Relaxed crystal structures

YZnPO (R-3m), relaxed in HSE06:
{"group": "R-3m", "cell": {"a": 3.882, "c": 30.288}, "sites": [["Y", "6c", 0, 0, 0.1206], ["Zn", "6c", 0, 0, 0.3036], ["P", "6c", 0, 0, 0.3883], ["O", "6c", 0, 0, 0.1944]]}

ZnSe (P63mc), relaxed in HSE06:
{"group": "P6_3mc", "cell": {"a": 4.029, "c": 6.603}, "sites": [["Zn", "2b", "1/3", "2/3", 0], ["Se", "2b", "1/3", "2/3", 0.3745]]}

PrZnPO (R-3m), relaxed in HSE06:
{"group": "R-3m", "cell": {"a": 4.01, "c": 31.331}, "sites": [["Pr", "6c", 0, 0, 0.1185], ["Zn", "6c", 0, 0, 0.304], ["P", "6c", 0, 0, 0.3852], ["O", "6c", 0, 0, 0.1949]]}
